Relaxed structures: I4/mmm In(001) on Fm-3m ThP(100)

8 cells of In(001) on 5 of ThP(100), with [1-10] along [01-3]; the film is strained by −1.0% and −1.0% in the plane and +2.6% along its normal. The learned potential PET-MAD placed the film on the substrate, for up to three pairs of terminations. DFT then relaxed up to 6 Å on each side of the interface, with the rest of the substrate held and the rest of the film rigid, and the same atoms of each slab alone.

The interface (In40P20Th20), relaxed in r2SCAN+rVV10:
80
Lattice="4.1397 8.2794 0 -8.2794 4.1397 0 0 0 34.56" pbc="T T F"
P -8.27 4.136 6.671
P -4.13 4.136 6.671
P 0.01 4.136 6.671
P -4.13 8.276 6.671
P 0.01 8.276 6.671
Th -2.062 2.066 6.877
Th -6.202 6.206 6.877
Th -2.062 6.206 6.877
Th 2.078 6.206 6.877
Th -2.062 10.346 6.877
P -2.067 2.07 9.653
Th -8.277 4.141 9.664
Th -4.137 4.141 9.664
Th 0.003 4.141 9.664
P -6.207 6.209 9.653
P -2.067 6.209 9.653
P 2.072 6.209 9.653
Th -4.137 8.28 9.664
Th 0.003 8.28 9.664
P -2.067 10.349 9.653
Th -2.069 10.351 12.546
P -0.002 0.002 12.63
Th -2.064 2.075 12.554
P -4.139 4.144 12.631
Th -6.212 6.217 12.554
Th -2.066 6.206 12.554
Th 2.065 6.209 12.554
P -4.139 8.279 12.63
P 0.003 8.281 12.631
P 0.001 4.142 12.685
P -2.061 2.047 15.413
P -6.185 6.221 15.413
P -2.095 6.202 15.413
P 2.059 6.237 15.413
P -2.07 10.351 15.418
Th -8.248 4.142 15.564
Th -4.14 4.11 15.568
Th -4.14 8.313 15.565
Th -0.032 8.281 15.568
Th 0 4.142 15.709
In -0.53 1.878 18.405
In -5.976 4.372 18.387
In -2.261 4.665 18.409
In 0.516 6.401 18.413
In -6.024 7.755 18.406
In -2.32 8.048 18.385
In 0.227 10.111 18.389
In -4.388 10.597 18.384
In -4.153 6.217 20.541
In 2.052 8.291 20.549
In -0.011 4.14 20.725
In -2.085 10.352 20.722
In -3.119 3.14 21.041
In -7.281 5.182 21.039
In -1.029 7.244 21.04
In -5.196 9.301 21.038
In -1.051 2.079 23.227
In -5.191 4.148 23.227
In -2.086 5.183 23.227
In 1.019 6.218 23.227
In -6.225 7.253 23.227
In -3.121 8.288 23.227
In -0.016 9.323 23.227
In -4.156 11.393 23.227
In -3.12 3.106 25.606
In -0.015 4.141 25.606
In -7.26 5.176 25.606
In -4.155 6.211 25.606
In -1.05 7.246 25.606
In 2.055 8.281 25.606
In -5.19 9.316 25.606
In -2.085 10.35 25.606
In -1.05 2.077 28.001
In -5.189 4.147 28.001
In -2.085 5.181 28.001
In 1.02 6.216 28.001
In -6.224 7.251 28.001
In -3.119 8.286 28.001
In -0.015 9.321 28.001
In -4.154 11.391 28.001

The strained slab of I4/mmm In(001) alone (In40), relaxed in r2SCAN+rVV10:
40
Lattice="4.1397 8.2794 0 -8.2794 4.1397 0 0 0 23.04" pbc="T T F"
In -1.051 2.084 6.747
In -5.191 4.154 6.747
In -2.086 5.189 6.747
In 1.019 6.224 6.747
In -6.226 7.259 6.747
In -3.121 8.294 6.747
In -0.016 9.329 6.747
In -4.156 11.399 6.747
In -3.121 3.116 9.142
In -0.016 4.151 9.142
In -7.261 5.186 9.142
In -4.156 6.221 9.142
In -1.051 7.256 9.142
In 2.054 8.291 9.142
In -5.191 9.326 9.142
In -2.086 10.361 9.142
In -1.051 2.084 11.52
In -5.191 4.154 11.52
In -2.086 5.189 11.52
In 1.019 6.224 11.52
In -6.226 7.258 11.52
In -3.121 8.293 11.52
In -0.016 9.328 11.52
In -4.156 11.398 11.52
In -3.12 3.111 13.898
In -0.015 4.146 13.898
In -7.26 5.181 13.898
In -4.155 6.216 13.898
In -1.05 7.251 13.898
In 2.055 8.286 13.898
In -5.19 9.321 13.898
In -2.085 10.356 13.898
In -1.05 2.082 16.293
In -5.19 4.152 16.293
In -2.085 5.187 16.293
In 1.02 6.222 16.293
In -6.224 7.257 16.293
In -3.12 8.292 16.293
In -0.015 9.327 16.293
In -4.155 11.396 16.293
